Relaxed structures: Fd-3m HfW2(111) on C2/m MnPS3(001)

4 cells of HfW2(111) on 3 of MnPS3(001), with [1-10] along [010]; the film is strained by −2.3% and −2.3% in the plane and +1.6% along its normal. The learned potential PET-MAD placed the film on the substrate, for up to three pairs of terminations. DFT then relaxed up to 6 Å on each side of the interface, with the rest of the substrate held and the rest of the film rigid, and the same atoms of each slab alone.

The interface (24 Hf, 18 Mn, 18 P, 54 S and 48 W atoms), relaxed in r2SCAN+rVV10:
162
Lattice="0 10.4383 0 -9.0411 5.2192 0 0 0 43.2" pbc="T T F"
S -2.995 3.523 6.743
S -9.023 6.915 6.743
S -2.995 6.915 6.743
S -6.009 8.742 6.743
S -6.009 12.134 6.743
S -9.023 13.962 6.743
S -5.934 5.219 6.751
S -8.947 10.438 6.751
S -2.92 10.438 6.751
P -3.972 5.219 7.263
P -6.986 10.438 7.263
P -0.959 10.438 7.263
Mn -0.961 3.475 8.36
Mn -6.989 6.963 8.36
Mn -0.961 6.963 8.36
Mn -3.975 8.694 8.36
Mn -3.975 12.182 8.36
Mn -6.989 13.913 8.36
P -3.978 5.219 9.458
P -6.992 10.438 9.458
P -0.964 10.438 9.458
S -1.941 1.696 9.977
S -4.955 3.523 9.977
S -8.044 5.219 9.97
S -2.017 5.219 9.97
S -4.955 6.915 9.977
S -7.968 8.742 9.977
S -1.941 8.742 9.977
S -5.03 10.438 9.97
S -7.968 12.134 9.977
S -1.008 3.523 13.24
S -3.946 5.219 13.248
S -7.035 6.915 13.24
S -1.008 6.915 13.24
S -4.022 8.742 13.24
S -6.96 10.438 13.248
S -0.932 10.438 13.248
S -4.022 12.134 13.24
S -7.035 13.962 13.24
P -8.012 5.219 13.76
P -1.985 5.219 13.76
P -4.998 10.438 13.76
Mn -1.988 1.744 14.857
Mn -5.001 3.475 14.857
Mn -5.001 6.963 14.857
Mn -8.015 8.694 14.857
Mn -1.988 8.694 14.857
Mn -8.015 12.182 14.857
P -8.018 5.219 15.954
P -1.99 5.219 15.954
P -5.004 10.438 15.954
S -2.967 3.523 16.474
S -6.057 5.219 16.466
S -0.029 5.219 16.466
S -8.995 6.915 16.474
S -2.967 6.915 16.474
S -5.981 8.742 16.474
S -3.043 10.438 16.466
S -5.981 12.134 16.474
S -8.995 13.962 16.474
S -8.073 5.064 19.414
S -5.16 6.573 19.367
S -8.34 8.734 19.567
S -2.148 5.082 19.747
S -8.356 12.103 19.679
S -2.434 1.682 19.808
S -5.181 10.576 19.847
S -2.374 8.767 19.934
S -5.347 3.452 20.281
P -0.222 5.199 20.419
Mn -6.117 8.514 20.376
Mn -0.198 1.582 20.637
P -6.339 5.319 20.616
P -3.273 10.476 20.879
Mn -3.346 6.813 21.002
Mn -0.162 8.831 21.005
Mn -3.188 3.403 21.366
Mn -6.498 11.978 21.35
S -4.959 7.987 22.412
S -0.941 10.647 22.38
P -8.644 10.528 22.498
S -3.088 5.242 23.023
S -0.422 3.449 23.125
S -7.567 13.426 23.084
P -3.378 9.103 23.616
P -5.708 5.309 23.669
S -1.46 7.816 23.75
S -3.513 2.073 23.752
S -6.038 10.58 23.842
S -7.659 6.409 23.864
Hf -1.172 5.434 24.709
Hf -1.082 10.602 24.843
Hf -5.724 13.201 24.776
Hf -5.637 7.953 24.85
W -4.09 5.392 25.34
W -8.687 8.034 25.308
W -4.079 10.606 25.258
W -8.662 13.23 25.272
Hf -2.613 2.776 25.998
Hf -2.677 7.992 26.017
Hf -7.178 10.609 26.023
Hf -7.149 5.37 26.103
W -0.379 4.087 27.532
W -7.164 13.205 27.548
W -0.374 1.476 27.587
W -4.883 4.065 27.576
W -2.627 5.391 27.556
W -4.902 6.681 27.594
W -0.38 6.7 27.565
W -7.164 7.997 27.587
W -4.905 9.318 27.568
W -0.393 9.296 27.57
W -2.637 10.608 27.572
W -4.898 11.908 27.552
Hf -2.634 2.778 29.24
Hf -7.168 10.612 29.249
Hf -7.164 5.38 29.262
Hf -2.648 7.993 29.251
W -1.137 5.386 29.791
W -5.657 7.999 29.806
W -1.139 10.605 29.806
W -5.661 13.216 29.799
Hf -4.151 5.385 30.362
Hf -8.671 7.995 30.362
Hf -4.151 10.605 30.362
Hf -8.671 13.214 30.362
W -1.89 1.47 32.029
W -4.152 2.776 32.029
W -6.411 4.079 32.029
W -1.89 4.081 32.028
W -8.673 5.386 32.029
W -6.41 6.691 32.028
W -1.89 6.689 32.029
W -4.152 7.995 32.029
W -6.411 9.298 32.029
W -1.89 9.3 32.028
W -8.673 10.605 32.029
W -6.41 11.91 32.028
Hf -4.151 5.385 33.71
Hf -8.672 7.995 33.71
Hf -4.151 10.604 33.71
Hf -8.672 13.214 33.71
W -2.644 2.776 34.227
W -7.165 5.386 34.227
W -2.644 7.995 34.227
W -7.165 10.605 34.227
Hf -1.137 5.386 34.841
Hf -5.658 7.996 34.841
Hf -1.137 10.605 34.841
Hf -5.658 13.215 34.841
W -1.12 2.777 36.379
W -3.412 4.092 36.377
W -5.64 5.387 36.379
W -7.933 6.702 36.377
W -3.404 6.668 36.376
W -1.12 7.996 36.379
W -7.924 9.278 36.376
W -3.412 9.311 36.377
W -5.64 10.606 36.379
W -7.933 11.921 36.377
W -3.404 11.887 36.376
W -7.924 14.497 36.376

The strained slab of Fd-3m HfW2(111) alone (24 Hf and 48 W atoms), relaxed in r2SCAN+rVV10:
72
Lattice="0 10.4383 0 -9.0411 5.2192 0 0 0 25.6" pbc="T T F"
Hf -1.267 5.301 7.064
Hf -5.787 7.911 7.064
Hf -1.267 10.52 7.064
Hf -5.787 13.13 7.064
W -4.273 5.288 7.481
W -8.793 7.897 7.481
W -4.273 10.507 7.481
W -8.793 13.117 7.481
Hf -2.764 2.675 8.104
Hf -7.285 5.285 8.104
Hf -2.764 7.894 8.104
Hf -7.285 10.504 8.104
W -0.507 1.375 9.701
W -5.028 3.985 9.701
W -0.509 3.988 9.697
W -2.767 5.29 9.7
W -5.029 6.598 9.697
W -0.507 6.594 9.701
W -7.288 7.9 9.7
W -5.028 9.204 9.701
W -0.509 9.207 9.697
W -2.767 10.509 9.7
W -5.029 11.817 9.697
W -7.288 13.119 9.7
Hf -2.768 2.681 11.357
Hf -7.288 5.291 11.357
Hf -2.768 7.9 11.357
Hf -7.288 10.51 11.357
W -1.261 5.29 11.917
W -5.781 7.9 11.917
W -1.261 10.509 11.917
W -5.781 13.119 11.917
Hf -4.274 5.29 12.478
Hf -8.795 7.9 12.478
Hf -4.274 10.51 12.478
Hf -8.795 13.119 12.478
W -2.014 1.374 14.144
W -4.276 2.681 14.145
W -6.534 3.984 14.144
W -2.014 3.986 14.143
W -8.797 5.29 14.145
W -6.534 6.596 14.143
W -2.014 6.594 14.144
W -4.276 7.9 14.145
W -6.534 9.203 14.144
W -2.014 9.205 14.143
W -8.797 10.51 14.145
W -6.534 11.815 14.143
Hf -4.275 5.29 15.826
Hf -8.795 7.899 15.826
Hf -4.275 10.509 15.826
Hf -8.795 13.119 15.826
W -2.768 2.681 16.343
W -7.289 5.291 16.343
W -2.768 7.9 16.343
W -7.289 10.51 16.343
Hf -1.261 5.291 16.957
Hf -5.781 7.901 16.957
Hf -1.261 10.51 16.957
Hf -5.781 13.12 16.957
W -1.243 2.682 18.494
W -3.536 3.997 18.493
W -5.764 5.292 18.494
W -8.056 6.607 18.493
W -3.527 6.573 18.492
W -1.243 7.901 18.494
W -8.048 9.183 18.492
W -3.536 9.216 18.493
W -5.764 10.511 18.494
W -8.056 11.826 18.493
W -3.527 11.792 18.492
W -8.048 14.402 18.492

The strained slab of Fd-3m HfW2(111) alone (24 Hf and 48 W atoms), relaxed in r2SCAN+rVV10:
72
Lattice="0 10.4383 0 -9.0411 5.2192 0 0 0 25.6" pbc="T T F"
W -0.805 1.273 7.054
W -2.884 2.743 7.066
W -5.326 3.883 7.054
W -0.575 3.865 7.065
W -7.405 5.353 7.066
W -5.095 6.475 7.065
W -0.805 6.492 7.054
W -2.884 7.963 7.066
W -5.326 9.102 7.054
W -0.575 9.084 7.065
W -7.405 10.572 7.066
W -5.095 11.694 7.065
Hf -2.928 5.236 8.624
Hf -7.448 7.845 8.624
Hf -2.928 10.455 8.624
Hf -7.448 13.065 8.624
W -4.433 2.625 9.23
W -8.953 5.235 9.23
W -4.433 7.844 9.23
W -8.953 10.454 9.23
Hf -1.423 2.628 9.756
Hf -5.944 5.237 9.756
Hf -1.423 7.847 9.756
Hf -5.944 10.457 9.756
W -3.684 3.933 11.443
W -1.427 5.234 11.44
W -8.204 6.542 11.443
W -3.683 6.536 11.444
W -5.947 7.843 11.44
W -8.204 9.146 11.444
W -3.684 9.152 11.443
W -1.427 10.453 11.44
W -8.204 11.761 11.443
W -3.683 11.755 11.444
W -5.947 13.062 11.44
W -8.204 14.365 11.444
Hf -1.425 2.622 13.121
Hf -5.945 5.231 13.121
Hf -1.425 7.841 13.121
Hf -5.945 10.45 13.121
W -2.932 5.231 13.68
W -7.452 7.84 13.68
W -2.932 10.45 13.68
W -7.452 13.06 13.68
Hf -4.438 2.623 14.22
Hf -8.958 5.233 14.22
Hf -4.438 7.842 14.22
Hf -8.958 10.452 14.22
W -2.175 1.316 15.886
W -6.696 3.926 15.886
W -2.176 3.927 15.885
W -4.436 5.232 15.89
W -6.696 6.537 15.885
W -2.175 6.535 15.886
W -8.956 7.842 15.89
W -6.696 9.145 15.886
W -2.176 9.146 15.885
W -4.436 10.452 15.89
W -6.696 11.756 15.885
W -8.956 13.061 15.89
Hf -4.429 2.622 17.544
Hf -8.949 5.232 17.544
Hf -4.429 7.842 17.544
Hf -8.949 10.451 17.544
W -1.415 2.62 18.074
W -5.936 5.23 18.074
W -1.415 7.839 18.074
W -5.936 10.449 18.074
Hf -2.924 5.233 18.492
Hf -7.445 7.843 18.492
Hf -2.924 10.452 18.492
Hf -7.445 13.062 18.492

The strained slab of Fd-3m HfW2(111) alone (24 Hf and 48 W atoms), relaxed in r2SCAN+rVV10:
72
Lattice="0 10.4383 0 -9.0411 5.2192 0 0 0 25.6" pbc="T T F"
Hf -1.483 4.308 6.622
Hf -6.003 6.917 6.622
Hf -1.483 9.527 6.622
Hf -6.003 12.137 6.622
W -1.505 1.708 8.031
W -3.739 2.996 8.017
W -6.025 4.317 8.031
W -8.259 5.606 8.017
W -3.74 5.637 8.032
W -1.505 6.927 8.031
W -8.261 8.246 8.032
W -3.739 8.215 8.017
W -6.025 9.537 8.031
W -8.259 10.825 8.017
W -3.74 10.856 8.032
W -8.261 13.466 8.032
Hf -1.491 4.322 9.702
Hf -6.012 6.931 9.702
Hf -1.491 9.541 9.702
Hf -6.012 12.151 9.702
W -4.507 4.325 10.263
W -9.027 6.934 10.263
W -4.507 9.544 10.263
W -9.027 12.153 10.263
Hf -2.997 6.929 10.8
Hf -7.518 9.539 10.8
Hf -2.997 12.149 10.8
Hf -7.518 14.758 10.8
W -0.736 3.013 12.472
W -2.996 4.318 12.473
W -5.257 5.623 12.472
W -0.735 5.622 12.472
W -7.516 6.928 12.473
W -5.256 8.232 12.472
W -0.736 8.232 12.472
W -2.996 9.537 12.473
W -5.257 10.842 12.472
W -0.735 10.841 12.472
W -7.516 12.147 12.473
W -5.256 13.451 12.472
Hf -2.997 6.927 14.143
Hf -7.517 9.536 14.143
Hf -2.997 12.146 14.143
Hf -7.517 14.755 14.143
W -1.49 4.317 14.686
W -6.01 6.926 14.686
W -1.49 9.536 14.686
W -6.01 12.146 14.686
Hf -4.503 4.318 15.228
Hf -9.024 6.927 15.228
Hf -4.503 9.537 15.228
Hf -9.024 12.147 15.228
W -2.242 3.021 16.917
W -6.763 5.63 16.917
W -2.242 5.617 16.914
W -4.514 6.93 16.918
W -6.763 8.227 16.914
W -2.242 8.24 16.917
W -9.034 9.54 16.918
W -6.763 10.849 16.917
W -2.242 10.837 16.914
W -4.514 12.15 16.918
W -6.763 13.446 16.914
W -9.034 14.759 16.918
Hf -4.511 4.323 18.449
Hf -9.032 6.933 18.449
Hf -4.511 9.542 18.449
Hf -9.032 12.152 18.449
W -3.002 6.933 18.963
W -7.523 9.543 18.963
W -3.002 12.152 18.963
W -7.523 14.762 18.963
